Relaxed structures from a DFT study of SiHCl2 adsorbed on Ir(111)

They can include metastable forms and reference structures, such as a clean host or a free molecule. Learned potentials proposed many of the starting structures, and made any amorphous part.

A slab (Cl2HIr96Si), relaxed in rev-vdW-DF2 with the first 64 atoms held:
100
Lattice="10.9144 0 0 -5.4572 9.4522 0 0 0 27.5" pbc="T T F"
Ir 1.364 0.788 6
Ir 4.093 0.788 6
Ir 6.822 0.788 6
Ir 9.55 0.788 6
Ir 0 3.151 6
Ir 2.729 3.151 6
Ir 5.457 3.151 6
Ir 8.186 3.151 6
Ir -1.364 5.514 6
Ir 1.364 5.514 6
Ir 4.093 5.514 6
Ir 6.822 5.514 6
Ir -2.729 7.877 6
Ir 0 7.877 6
Ir 2.729 7.877 6
Ir 5.457 7.877 6
Ir 0 0 8.228
Ir 2.729 0 8.228
Ir 5.457 0 8.228
Ir 8.186 0 8.228
Ir -1.364 2.363 8.228
Ir 1.364 2.363 8.228
Ir 4.093 2.363 8.228
Ir 6.822 2.363 8.228
Ir -2.729 4.726 8.228
Ir 0 4.726 8.228
Ir 2.729 4.726 8.228
Ir 5.457 4.726 8.228
Ir -4.093 7.089 8.228
Ir -1.364 7.089 8.228
Ir 1.364 7.089 8.228
Ir 4.093 7.089 8.228
Ir 0 1.575 10.456
Ir 2.729 1.575 10.456
Ir 5.457 1.575 10.456
Ir 8.186 1.575 10.456
Ir -1.364 3.938 10.456
Ir 1.364 3.938 10.456
Ir 4.093 3.938 10.456
Ir 6.822 3.938 10.456
Ir -2.729 6.301 10.456
Ir 0 6.301 10.456
Ir 2.729 6.301 10.456
Ir 5.457 6.301 10.456
Ir -4.093 8.665 10.456
Ir -1.364 8.665 10.456
Ir 1.364 8.665 10.456
Ir 4.093 8.665 10.456
Ir 1.364 0.788 12.684
Ir 4.093 0.788 12.684
Ir 6.822 0.788 12.684
Ir 9.55 0.788 12.684
Ir 0 3.151 12.684
Ir 2.729 3.151 12.684
Ir 5.457 3.151 12.684
Ir 8.186 3.151 12.684
Ir -1.364 5.514 12.684
Ir 1.364 5.514 12.684
Ir 4.093 5.514 12.684
Ir 6.822 5.514 12.684
Ir -2.729 7.877 12.684
Ir 0 7.877 12.684
Ir 2.729 7.877 12.684
Ir 5.457 7.877 12.684
Ir 0.006 0.009 14.909
Ir 2.731 0.001 14.896
Ir 8.194 0.005 14.897
Ir -1.354 2.368 14.918
Ir 4.093 2.361 14.896
Ir 6.831 2.362 14.894
Ir -2.716 4.719 14.901
Ir 0.001 4.715 14.918
Ir 2.724 4.716 14.909
Ir 5.469 4.721 14.9
Ir -4.082 7.081 14.9
Ir -1.359 7.082 14.894
Ir 1.364 7.079 14.897
Ir 4.102 7.084 14.885
Ir 0.005 9.45 14.895
Ir 1.354 2.369 14.951
Ir 0.017 1.518 17.136
Ir 2.772 1.55 17.081
Ir 5.47 1.566 17.079
Ir 8.164 1.552 17.073
Ir 4.129 3.929 17.075
Ir 6.828 3.93 17.077
Ir 1.421 3.952 17.137
Ir -2.718 6.3 17.077
Ir 0.01 6.332 17.072
Ir 2.755 6.313 17.066
Ir 5.47 6.294 17.078
Ir -4.067 8.638 17.075
Ir 4.096 8.636 17.066
Ir -1.349 8.659 17.079
Ir 1.378 8.657 17.079
Ir -1.365 3.939 17.201
Si -0.756 3.578 19.357
Cl -0.315 1.478 19.695
Cl 1.276 4.262 19.696
H -1.444 3.969 20.62

A slab (Cl2HIr96Si), relaxed in rev-vdW-DF2 with the first 64 atoms held:
100
Lattice="10.9144 0 0 -5.4572 9.4522 0 0 0 27.5" pbc="T T F"
Ir 1.364 0.788 6
Ir 4.093 0.788 6
Ir 6.822 0.788 6
Ir 9.55 0.788 6
Ir 0 3.151 6
Ir 2.729 3.151 6
Ir 5.457 3.151 6
Ir 8.186 3.151 6
Ir -1.364 5.514 6
Ir 1.364 5.514 6
Ir 4.093 5.514 6
Ir 6.822 5.514 6
Ir -2.729 7.877 6
Ir 0 7.877 6
Ir 2.729 7.877 6
Ir 5.457 7.877 6
Ir 0 0 8.228
Ir 2.729 0 8.228
Ir 5.457 0 8.228
Ir 8.186 0 8.228
Ir -1.364 2.363 8.228
Ir 1.364 2.363 8.228
Ir 4.093 2.363 8.228
Ir 6.822 2.363 8.228
Ir -2.729 4.726 8.228
Ir 0 4.726 8.228
Ir 2.729 4.726 8.228
Ir 5.457 4.726 8.228
Ir -4.093 7.089 8.228
Ir -1.364 7.089 8.228
Ir 1.364 7.089 8.228
Ir 4.093 7.089 8.228
Ir 0 1.575 10.456
Ir 2.729 1.575 10.456
Ir 5.457 1.575 10.456
Ir 8.186 1.575 10.456
Ir -1.364 3.938 10.456
Ir 1.364 3.938 10.456
Ir 4.093 3.938 10.456
Ir 6.822 3.938 10.456
Ir -2.729 6.301 10.456
Ir 0 6.301 10.456
Ir 2.729 6.301 10.456
Ir 5.457 6.301 10.456
Ir -4.093 8.665 10.456
Ir -1.364 8.665 10.456
Ir 1.364 8.665 10.456
Ir 4.093 8.665 10.456
Ir 1.364 0.788 12.684
Ir 4.093 0.788 12.684
Ir 6.822 0.788 12.684
Ir 9.55 0.788 12.684
Ir 0 3.151 12.684
Ir 2.729 3.151 12.684
Ir 5.457 3.151 12.684
Ir 8.186 3.151 12.684
Ir -1.364 5.514 12.684
Ir 1.364 5.514 12.684
Ir 4.093 5.514 12.684
Ir 6.822 5.514 12.684
Ir -2.729 7.877 12.684
Ir 0 7.877 12.684
Ir 2.729 7.877 12.684
Ir 5.457 7.877 12.684
Ir 0.004 0.012 14.924
Ir 8.196 0.004 14.9
Ir -1.356 2.364 14.92
Ir 1.354 2.357 14.919
Ir 4.096 2.361 14.897
Ir 6.832 2.363 14.896
Ir -2.72 4.72 14.902
Ir -0.004 4.713 14.906
Ir 2.726 4.719 14.898
Ir 5.468 4.723 14.902
Ir -4.085 7.083 14.904
Ir -1.358 7.08 14.899
Ir 1.364 7.081 14.903
Ir 4.101 7.089 14.894
Ir 0.005 9.448 14.897
Ir -2.727 9.451 14.898
Ir 2.765 1.566 17.077
Ir 5.469 1.566 17.078
Ir 8.166 1.552 17.077
Ir 1.406 3.95 17.073
Ir 4.108 3.932 17.08
Ir 6.821 3.931 17.079
Ir -2.718 6.301 17.08
Ir 0.02 6.307 17.081
Ir 2.746 6.295 17.08
Ir 5.467 6.295 17.081
Ir -4.067 8.639 17.078
Ir 4.095 8.641 17.075
Ir -1.35 8.658 17.082
Ir 1.377 8.656 17.082
Ir 0.026 1.548 17.151
Ir -1.358 3.944 17.189
Si -1.152 3.63 19.451
Cl -0.058 1.712 19.639
H 8.608 3.354 20.35
Cl 0.049 4.953 20.515

A slab (Cl2HIr96Si), relaxed in rev-vdW-DF2 with the first 64 atoms held:
100
Lattice="10.9144 0 0 -5.4572 9.4522 0 0 0 27.5" pbc="T T F"
Ir 1.364 0.788 6
Ir 4.093 0.788 6
Ir 6.822 0.788 6
Ir 9.55 0.788 6
Ir 0 3.151 6
Ir 2.729 3.151 6
Ir 5.457 3.151 6
Ir 8.186 3.151 6
Ir -1.364 5.514 6
Ir 1.364 5.514 6
Ir 4.093 5.514 6
Ir 6.822 5.514 6
Ir -2.729 7.877 6
Ir 0 7.877 6
Ir 2.729 7.877 6
Ir 5.457 7.877 6
Ir 0 0 8.228
Ir 2.729 0 8.228
Ir 5.457 0 8.228
Ir 8.186 0 8.228
Ir -1.364 2.363 8.228
Ir 1.364 2.363 8.228
Ir 4.093 2.363 8.228
Ir 6.822 2.363 8.228
Ir -2.729 4.726 8.228
Ir 0 4.726 8.228
Ir 2.729 4.726 8.228
Ir 5.457 4.726 8.228
Ir -4.093 7.089 8.228
Ir -1.364 7.089 8.228
Ir 1.364 7.089 8.228
Ir 4.093 7.089 8.228
Ir 0 1.575 10.456
Ir 2.729 1.575 10.456
Ir 5.457 1.575 10.456
Ir 8.186 1.575 10.456
Ir -1.364 3.938 10.456
Ir 1.364 3.938 10.456
Ir 4.093 3.938 10.456
Ir 6.822 3.938 10.456
Ir -2.729 6.301 10.456
Ir 0 6.301 10.456
Ir 2.729 6.301 10.456
Ir 5.457 6.301 10.456
Ir -4.093 8.665 10.456
Ir -1.364 8.665 10.456
Ir 1.364 8.665 10.456
Ir 4.093 8.665 10.456
Ir 1.364 0.788 12.684
Ir 4.093 0.788 12.684
Ir 6.822 0.788 12.684
Ir 9.55 0.788 12.684
Ir 0 3.151 12.684
Ir 2.729 3.151 12.684
Ir 5.457 3.151 12.684
Ir 8.186 3.151 12.684
Ir -1.364 5.514 12.684
Ir 1.364 5.514 12.684
Ir 4.093 5.514 12.684
Ir 6.822 5.514 12.684
Ir -2.729 7.877 12.684
Ir 0 7.877 12.684
Ir 2.729 7.877 12.684
Ir 5.457 7.877 12.684
Ir -0.001 0.001 14.894
Ir 5.467 0.002 14.9
Ir 8.193 0.006 14.902
Ir 1.361 2.361 14.901
Ir 4.102 2.36 14.904
Ir 6.837 2.358 14.904
Ir 9.551 2.36 14.92
Ir -2.714 4.711 14.92
Ir -0.007 4.713 14.925
Ir 2.729 4.726 14.895
Ir 5.467 4.719 14.902
Ir -4.089 7.086 14.898
Ir -1.359 7.084 14.897
Ir 1.371 7.092 14.901
Ir 4.095 7.094 14.901
Ir -2.723 9.451 14.898
Ir 0.043 1.549 17.077
Ir 2.741 1.569 17.082
Ir 5.453 1.568 17.082
Ir 1.399 3.932 17.077
Ir 4.101 3.936 17.08
Ir 6.801 3.947 17.075
Ir -1.345 3.952 17.149
Ir -2.724 6.319 17.077
Ir 0.019 6.314 17.078
Ir 2.741 6.296 17.08
Ir 5.467 6.297 17.08
Ir 4.111 8.646 17.079
Ir -4.08 8.657 17.08
Ir -1.352 8.658 17.08
Ir 1.371 8.653 17.081
Ir 8.19 1.56 17.184
Si 8.372 1.869 19.45
Cl -1.434 3.778 19.639
H 9.196 1.002 20.337
Cl 6.631 2.232 20.526

A slab (Cl2HIr96Si), relaxed in rev-vdW-DF2 with the first 64 atoms held:
100
Lattice="10.9144 0 0 -5.4572 9.4522 0 0 0 27.5" pbc="T T F"
Ir 1.364 0.788 6
Ir 4.093 0.788 6
Ir 6.822 0.788 6
Ir 9.55 0.788 6
Ir 0 3.151 6
Ir 2.729 3.151 6
Ir 5.457 3.151 6
Ir 8.186 3.151 6
Ir -1.364 5.514 6
Ir 1.364 5.514 6
Ir 4.093 5.514 6
Ir 6.822 5.514 6
Ir -2.729 7.877 6
Ir 0 7.877 6
Ir 2.729 7.877 6
Ir 5.457 7.877 6
Ir 0 0 8.228
Ir 2.729 0 8.228
Ir 5.457 0 8.228
Ir 8.186 0 8.228
Ir -1.364 2.363 8.228
Ir 1.364 2.363 8.228
Ir 4.093 2.363 8.228
Ir 6.822 2.363 8.228
Ir -2.729 4.726 8.228
Ir 0 4.726 8.228
Ir 2.729 4.726 8.228
Ir 5.457 4.726 8.228
Ir -4.093 7.089 8.228
Ir -1.364 7.089 8.228
Ir 1.364 7.089 8.228
Ir 4.093 7.089 8.228
Ir 0 1.575 10.456
Ir 2.729 1.575 10.456
Ir 5.457 1.575 10.456
Ir 8.186 1.575 10.456
Ir -1.364 3.938 10.456
Ir 1.364 3.938 10.456
Ir 4.093 3.938 10.456
Ir 6.822 3.938 10.456
Ir -2.729 6.301 10.456
Ir 0 6.301 10.456
Ir 2.729 6.301 10.456
Ir 5.457 6.301 10.456
Ir -4.093 8.665 10.456
Ir -1.364 8.665 10.456
Ir 1.364 8.665 10.456
Ir 4.093 8.665 10.456
Ir 1.364 0.788 12.684
Ir 4.093 0.788 12.684
Ir 6.822 0.788 12.684
Ir 9.55 0.788 12.684
Ir 0 3.151 12.684
Ir 2.729 3.151 12.684
Ir 5.457 3.151 12.684
Ir 8.186 3.151 12.684
Ir -1.364 5.514 12.684
Ir 1.364 5.514 12.684
Ir 4.093 5.514 12.684
Ir 6.822 5.514 12.684
Ir -2.729 7.877 12.684
Ir 0 7.877 12.684
Ir 2.729 7.877 12.684
Ir 5.457 7.877 12.684
Ir 1.371 2.363 14.895
Ir 4.101 2.357 14.906
Ir 6.828 2.354 14.898
Ir 9.55 2.354 14.902
Ir -2.724 4.721 14.897
Ir 0.01 4.73 14.9
Ir 2.732 4.739 14.925
Ir 5.459 4.725 14.899
Ir -4.09 7.087 14.896
Ir -1.355 7.089 14.895
Ir 1.372 7.091 14.919
Ir 4.082 7.083 14.919
Ir -2.718 9.449 14.903
Ir 0.009 9.446 14.902
Ir 2.725 9.439 14.905
Ir 5.454 9.444 14.898
Ir 0.016 1.568 17.081
Ir 2.738 1.569 17.082
Ir 5.468 1.576 17.081
Ir 8.204 1.579 17.08
Ir -1.353 3.928 17.082
Ir 1.366 3.914 17.076
Ir 4.118 3.912 17.079
Ir 6.836 3.931 17.081
Ir -2.719 6.291 17.077
Ir -0.019 6.275 17.074
Ir 5.493 6.292 17.077
Ir -4.08 8.657 17.08
Ir -1.367 8.658 17.079
Ir 4.131 8.677 17.074
Ir 2.754 6.273 17.152
Ir 1.371 8.671 17.19
Si 1.53 8.334 19.452
Cl 2.669 6.443 19.641
H 2.322 9.206 20.361
Cl -0.221 7.923 20.498

A slab (Cl2HIr96Si), relaxed in rev-vdW-DF2 with the first 64 atoms held:
100
Lattice="10.9144 0 0 -5.4572 9.4522 0 0 0 27.5" pbc="T T F"
Ir 1.364 0.788 6
Ir 4.093 0.788 6
Ir 6.822 0.788 6
Ir 9.55 0.788 6
Ir 0 3.151 6
Ir 2.729 3.151 6
Ir 5.457 3.151 6
Ir 8.186 3.151 6
Ir -1.364 5.514 6
Ir 1.364 5.514 6
Ir 4.093 5.514 6
Ir 6.822 5.514 6
Ir -2.729 7.877 6
Ir 0 7.877 6
Ir 2.729 7.877 6
Ir 5.457 7.877 6
Ir 0 0 8.228
Ir 2.729 0 8.228
Ir 5.457 0 8.228
Ir 8.186 0 8.228
Ir -1.364 2.363 8.228
Ir 1.364 2.363 8.228
Ir 4.093 2.363 8.228
Ir 6.822 2.363 8.228
Ir -2.729 4.726 8.228
Ir 0 4.726 8.228
Ir 2.729 4.726 8.228
Ir 5.457 4.726 8.228
Ir -4.093 7.089 8.228
Ir -1.364 7.089 8.228
Ir 1.364 7.089 8.228
Ir 4.093 7.089 8.228
Ir 0 1.575 10.456
Ir 2.729 1.575 10.456
Ir 5.457 1.575 10.456
Ir 8.186 1.575 10.456
Ir -1.364 3.938 10.456
Ir 1.364 3.938 10.456
Ir 4.093 3.938 10.456
Ir 6.822 3.938 10.456
Ir -2.729 6.301 10.456
Ir 0 6.301 10.456
Ir 2.729 6.301 10.456
Ir 5.457 6.301 10.456
Ir -4.093 8.665 10.456
Ir -1.364 8.665 10.456
Ir 1.364 8.665 10.456
Ir 4.093 8.665 10.456
Ir 1.364 0.788 12.684
Ir 4.093 0.788 12.684
Ir 6.822 0.788 12.684
Ir 9.55 0.788 12.684
Ir 0 3.151 12.684
Ir 2.729 3.151 12.684
Ir 5.457 3.151 12.684
Ir 8.186 3.151 12.684
Ir -1.364 5.514 12.684
Ir 1.364 5.514 12.684
Ir 4.093 5.514 12.684
Ir 6.822 5.514 12.684
Ir -2.729 7.877 12.684
Ir 0 7.877 12.684
Ir 2.729 7.877 12.684
Ir 5.457 7.877 12.684
Ir 0.005 0.006 14.898
Ir 8.193 0.004 14.903
Ir -1.355 2.373 14.906
Ir 1.364 2.375 14.919
Ir 4.095 2.362 14.898
Ir 6.833 2.362 14.899
Ir -2.719 4.721 14.902
Ir 0.003 4.718 14.92
Ir 2.72 4.717 14.924
Ir 5.466 4.722 14.904
Ir -4.085 7.082 14.902
Ir -1.359 7.08 14.896
Ir 1.366 7.078 14.9
Ir 4.097 7.082 14.894
Ir -2.725 9.45 14.897
Ir 0.006 9.45 14.897
Ir 0.011 1.534 17.073
Ir 2.755 1.548 17.077
Ir 5.47 1.566 17.082
Ir 8.191 1.556 17.081
Ir 4.128 3.929 17.078
Ir 6.828 3.929 17.08
Ir -2.722 6.306 17.078
Ir 0.01 6.33 17.077
Ir 2.75 6.311 17.075
Ir 5.468 6.296 17.081
Ir -4.08 8.654 17.08
Ir -1.35 8.659 17.078
Ir 1.378 8.658 17.082
Ir 4.108 8.653 17.08
Ir -1.366 3.93 17.19
Ir 1.401 3.929 17.151
Si -0.988 3.922 19.453
Cl 1.219 3.92 19.639
H -1.319 5.07 20.34
Cl 9.37 2.234 20.53
